Relaxed point defects in TiAl3Si3NbMo (Fdd2)

Each is one defect in a periodic cell, named by the atoms that it adds and removes. Nearby atoms may have rearranged, and its site needn't be the most stable one. Unless it was free, the lattice is the bulk crystal's, which may come from another functional.

One Ti vacancy (Al24Mo8Nb8Si24Ti7), relaxed in r2SCAN:
71
Lattice="0 9.7893 0 -8.7817 -4.8947 0 -4.3908 0 12.4952" pbc="T T T"
Ti -4.391 7.341 0.016
Ti -4.391 2.447 0.065
Al -6.769 6.034 0.621
Al -2.013 8.651 0.618
Al -6.569 1.201 0.693
Al -2.212 3.694 0.692
Si -8.846 -2.344 1.549
Si -4.377 -0.039 1.453
Si -8.716 2.345 1.549
Si -4.403 4.934 1.453
Nb -6.602 -1.256 2.036
Nb -2.181 6.152 2.036
Nb -2.226 1.245 2.061
Nb -6.552 3.651 2.065
Al -8.781 4.895 2.823
Al -8.782 0 2.889
Al -4.389 2.447 2.893
Al -4.391 7.342 2.876
Si -6.596 6.114 3.391
Si -2.184 8.571 3.389
Si -6.584 1.218 3.453
Si -2.197 3.676 3.455
Mo -8.782 -2.445 4.212
Mo -4.38 -0.005 4.182
Mo -8.78 2.446 4.216
Mo -4.4 4.9 4.178
Al -6.584 -1.219 4.894
Al -2.194 1.224 4.902
Al -6.584 3.67 4.907
Al -2.198 6.117 4.899
Si -8.783 0.004 5.586
Si -4.392 2.446 5.587
Si -8.78 4.892 5.563
Si -4.389 7.345 5.572
Ti -6.592 1.228 6.248
Ti -10.968 3.67 6.233
Ti -2.195 3.666 6.249
Ti -6.59 6.123 6.234
Al -4.39 -0.003 6.95
Al -8.781 -2.447 6.957
Al -8.783 2.446 6.977
Al -4.393 4.898 6.954
Si -10.974 -3.669 7.7
Si -6.59 -1.223 7.697
Si -10.98 1.227 7.718
Si -6.586 3.662 7.719
Nb -8.781 0.007 8.322
Nb -4.387 2.446 8.312
Nb -8.785 4.885 8.309
Nb -4.397 7.343 8.308
Al -10.98 -1.216 9.107
Al -6.579 1.216 9.133
Al -10.985 3.679 9.13
Al -6.586 6.108 9.1
Si -8.784 -2.448 9.709
Si -4.392 -0.001 9.661
Si -8.783 2.448 9.742
Si -4.392 4.896 9.699
Mo -10.926 -3.664 10.395
Mo -6.641 -1.233 10.391
Mo -11.035 1.258 10.456
Mo -6.528 3.637 10.456
Al -8.833 0.012 11.168
Al -4.359 2.373 11.176
Al -8.731 4.881 11.16
Al -4.424 7.416 11.172
Si -10.982 -1.262 11.819
Si -6.673 1.172 11.819
Si -10.893 3.726 11.82
Si -6.581 6.154 11.818
Ti -4.39 4.895 12.471

One Nb vacancy (Al24Mo8Nb7Si24Ti8), relaxed in r2SCAN:
71
Lattice="0 9.7893 0 -8.7817 -4.8947 0 -4.3908 0 12.4952" pbc="T T T"
Ti -4.395 2.46 0.036
Ti -4.387 7.329 0.03
Al -6.587 1.218 0.704
Al -2.193 3.678 0.718
Al -6.589 6.113 0.702
Al -2.195 8.569 0.691
Si -8.782 -2.447 1.468
Si -4.391 -0.001 1.477
Si -8.782 2.447 1.45
Si -4.392 4.897 1.467
Nb -6.575 3.666 2.049
Nb -2.204 6.123 2.049
Nb -6.585 -1.228 2.059
Nb -2.2 1.229 2.06
Al -8.778 4.891 2.837
Al -8.785 0.004 2.855
Al -4.389 2.449 2.894
Al -4.392 7.342 2.886
Si -6.589 6.118 3.423
Si -2.192 8.564 3.417
Si -6.585 1.216 3.468
Si -2.198 3.678 3.475
Mo -8.769 -2.443 4.178
Mo -4.363 -0.001 4.214
Mo -8.795 2.442 4.18
Mo -4.417 4.896 4.206
Al -6.579 -1.208 4.912
Al -2.179 1.243 4.933
Al -6.604 3.655 4.929
Al -2.205 6.103 4.907
Si -8.784 4.899 5.522
Si -8.782 0 5.569
Si -4.393 2.449 5.606
Si -4.392 7.342 5.621
Ti -6.556 6.103 6.161
Ti -2.227 8.584 6.151
Ti -10.943 -1.252 6.3
Ti -6.62 1.254 6.295
Al -8.767 -2.517 6.986
Al -4.392 0.008 6.988
Al -8.797 2.521 6.987
Al -4.389 4.887 6.986
Si -10.978 -3.71 7.709
Si -6.595 -1.261 7.706
Si -10.971 1.261 7.707
Si -6.581 3.711 7.708
Nb -8.783 0.002 8.31
Nb -4.389 2.448 8.318
Nb -4.392 7.342 8.359
Al -10.828 3.773 8.995
Al -6.735 6.015 8.998
Al -11.005 -1.206 9.108
Al -6.557 1.206 9.107
Si -4.361 -0.029 9.691
Si -4.42 4.922 9.688
Si -8.837 -2.355 9.801
Si -8.728 2.357 9.801
Mo -6.605 -1.265 10.411
Mo -10.962 1.264 10.417
Mo -11.004 -3.656 10.456
Mo -6.553 3.657 10.466
Al -8.782 4.893 10.999
Al -4.387 2.446 11.132
Al -8.781 0.001 11.186
Al -4.393 7.341 11.182
Si -10.968 -1.225 11.822
Si -6.595 1.229 11.824
Si -10.973 3.686 11.771
Si -6.59 6.1 11.772
Ti -4.387 0 12.48
Ti -4.396 4.893 12.472

One Mo vacancy (Al24Mo7Nb8Si24Ti8), relaxed in r2SCAN:
71
Lattice="0 9.7893 0 -8.7817 -4.8947 0 -4.3908 0 12.4952" pbc="T T T"
Ti -4.39 -2.446 0.001
Ti -8.769 4.895 0.034
Ti -0.013 4.893 0.005
Al -6.585 1.215 0.719
Al -2.207 3.666 0.708
Al -6.572 6.124 0.709
Al -2.2 8.573 0.72
Si -4.392 4.894 1.338
Si -8.78 -2.448 1.482
Si -4.391 0 1.474
Si -8.787 2.448 1.497
Nb -6.634 3.687 2.027
Nb -2.155 6.103 2.039
Nb -6.549 -1.256 2.097
Nb -2.229 1.255 2.087
Al -8.736 0.001 2.873
Al -4.409 2.51 2.883
Al -8.829 4.894 2.888
Al -4.374 7.277 2.889
Si -6.577 1.265 3.464
Si -2.114 3.697 3.468
Si -6.667 6.092 3.465
Si -2.209 8.523 3.461
Mo -8.779 -2.447 4.191
Mo -4.392 0 4.186
Mo -8.784 2.447 4.21
Al -6.438 3.762 4.839
Al -2.349 6.027 4.845
Al -6.616 -1.21 4.914
Al -2.168 1.215 4.909
Si -8.819 0.034 5.567
Si -4.352 2.345 5.631
Si -8.746 4.863 5.57
Si -4.433 7.449 5.626
Ti -6.584 1.261 6.217
Ti -2.202 8.532 6.211
Ti -10.948 -1.246 6.319
Ti -6.612 6.144 6.312
Al -8.78 -2.447 6.94
Al -4.389 4.895 6.908
Al -4.39 0.003 6.981
Al -8.784 2.448 6.968
Si -10.964 -3.67 7.709
Si -6.596 -1.223 7.717
Si -10.992 1.221 7.672
Si -6.573 3.669 7.662
Nb -8.798 0.002 8.299
Nb -4.378 2.45 8.339
Nb -8.763 4.893 8.306
Nb -4.402 7.341 8.324
Al -10.972 -1.218 9.144
Al -6.588 1.219 9.102
Al -10.976 3.672 9.092
Al -6.585 6.114 9.136
Si -8.783 -2.451 9.711
Si -4.393 -0.004 9.713
Si -8.779 2.451 9.701
Si -4.387 4.897 9.681
Mo -10.983 -3.666 10.426
Mo -6.587 -1.229 10.443
Mo -10.974 1.234 10.447
Mo -6.578 3.661 10.427
Al -8.783 0 11.161
Al -4.386 2.447 11.181
Al -8.778 4.894 11.167
Al -4.395 7.34 11.155
Si -10.974 -1.222 11.842
Si -6.587 1.219 11.825
Si -10.977 3.673 11.807
Si -6.588 6.119 11.826
Ti -8.783 2.445 12.489

One Al vacancy (Al23Mo8Nb8Si24Ti8), relaxed in r2SCAN:
71
Lattice="0 9.7893 0 -8.7817 -4.8947 0 -4.3908 0 12.4952" pbc="T T T"
Ti -4.391 -2.429 0.076
Al -6.577 1.226 0.692
Al -2.201 3.702 0.697
Al -6.595 6.123 0.703
Al -2.185 8.593 0.7
Si -8.765 -2.419 1.442
Si -8.791 2.456 1.438
Si -4.374 0.01 1.463
Si -4.404 4.925 1.487
Nb -2.186 1.251 2.043
Nb -6.591 3.678 2.039
Nb -6.553 -1.222 2.08
Nb -2.218 6.147 2.073
Al -8.777 0.017 2.833
Al -4.385 2.473 2.832
Al -8.773 4.918 2.83
Al -4.384 7.355 3.137
Si -6.597 1.259 3.441
Si -2.206 8.611 3.449
Si -2.173 3.67 3.457
Si -6.557 6.105 3.481
Mo -8.745 -2.431 4.165
Mo -4.385 0.112 4.162
Mo -8.8 2.466 4.167
Mo -4.376 4.815 4.22
Al -6.567 -1.15 4.895
Al -2.164 1.27 4.897
Al -6.612 3.656 4.881
Al -2.174 6.078 4.872
Si -4.405 2.424 5.518
Si -8.786 -0.006 5.553
Si -8.766 4.923 5.555
Ti -6.601 1.254 6.234
Ti -6.52 6.088 6.236
Ti -2.207 8.598 6.181
Ti -2.255 3.702 6.263
Al -8.774 -2.438 6.92
Al -4.402 0.012 6.916
Al -8.8 2.472 6.929
Si -4.376 4.932 6.918
Si -10.993 1.232 7.649
Si -10.981 -3.655 7.697
Si -6.589 -1.216 7.686
Si -6.585 3.694 7.673
Nb -4.379 2.504 8.249
Nb -4.413 7.317 8.215
Nb -8.785 0.018 8.275
Nb -8.785 4.911 8.293
Al -10.962 -1.216 9.13
Al -6.577 1.25 9.082
Al -10.999 3.673 9.07
Al -6.6 6.144 9.131
Si -8.783 -2.438 9.704
Si -4.4 0.02 9.684
Si -8.785 2.472 9.688
Si -4.387 4.912 9.693
Mo -10.985 -3.668 10.414
Mo -6.582 -1.198 10.412
Mo -10.981 1.233 10.412
Mo -6.586 3.701 10.419
Al -8.785 0.009 11.143
Al -4.392 2.464 11.127
Al -4.392 7.359 11.104
Al -8.782 4.92 11.154
Si -10.975 -1.225 11.827
Si -6.589 1.242 11.799
Si -10.975 3.678 11.796
Si -6.591 6.156 11.826
Ti -4.389 0.015 12.48
Ti -8.78 2.462 12.481
Ti -4.391 4.913 12.473

One Si vacancy (Al24Mo8Nb8Si23Ti8), relaxed in r2SCAN:
71
Lattice="0 9.7893 0 -8.7817 -4.8947 0 -4.3908 0 12.4952" pbc="T T T"
Ti 0.001 4.893 -0.001
Ti -8.784 4.895 0.082
Al -6.592 1.236 0.707
Al -2.189 3.658 0.707
Al -6.579 6.126 0.715
Al -2.207 8.557 0.713
Si -8.768 -2.456 1.478
Si -4.378 0.01 1.461
Si -8.796 2.457 1.482
Si -4.404 4.885 1.457
Nb -6.58 -1.215 2.055
Nb -2.168 1.212 2.087
Nb -6.612 3.682 2.086
Nb -2.203 6.11 2.053
Al -8.782 0.001 2.847
Al -4.39 2.447 2.85
Al -4.391 7.341 2.845
Al -8.782 4.893 3.136
Si -6.568 1.196 3.454
Si -2.213 3.698 3.452
Si -6.607 6.143 3.472
Si -2.175 8.538 3.469
Mo -8.787 -2.353 4.178
Mo -4.361 -0.002 4.194
Mo -8.777 2.353 4.179
Mo -4.42 4.895 4.189
Al -6.566 -1.205 4.903
Al -2.195 1.3 4.893
Al -6.586 3.595 4.892
Al -2.217 6.101 4.902
Si -8.781 0.001 5.554
Si -4.391 2.447 5.576
Si -4.392 7.342 5.575
Ti -6.58 1.211 6.247
Ti -2.202 3.685 6.245
Ti -6.595 6.137 6.214
Ti -2.188 8.549 6.213
Al -8.784 -2.436 6.925
Al -8.782 2.437 6.927
Al -4.378 -0.007 6.957
Al -4.403 4.902 6.953
Si -10.978 -3.673 7.701
Si -6.582 -1.221 7.705
Si -10.981 1.222 7.704
Si -6.584 3.673 7.7
Nb -8.782 4.894 8.226
Nb -8.781 0.001 8.291
Nb -4.391 2.448 8.293
Nb -4.391 7.342 8.314
Al -10.979 -1.221 9.103
Al -6.582 1.218 9.108
Al -10.97 3.678 9.1
Al -6.595 6.113 9.097
Si -8.792 -2.447 9.685
Si -4.39 -0.009 9.728
Si -8.771 2.446 9.679
Si -4.392 4.904 9.708
Mo -10.975 -3.666 10.43
Mo -6.593 -1.235 10.429
Mo -10.974 1.236 10.435
Mo -6.585 3.666 10.435
Al -8.782 -0.001 11.147
Al -8.782 4.894 11.11
Al -4.392 2.438 11.156
Al -4.391 7.349 11.169
Si -10.978 -1.224 11.816
Si -6.583 1.208 11.831
Si -10.983 3.692 11.827
Si -6.586 6.11 11.813
Ti -8.783 2.45 12.48
Ti -8.783 7.338 12.491
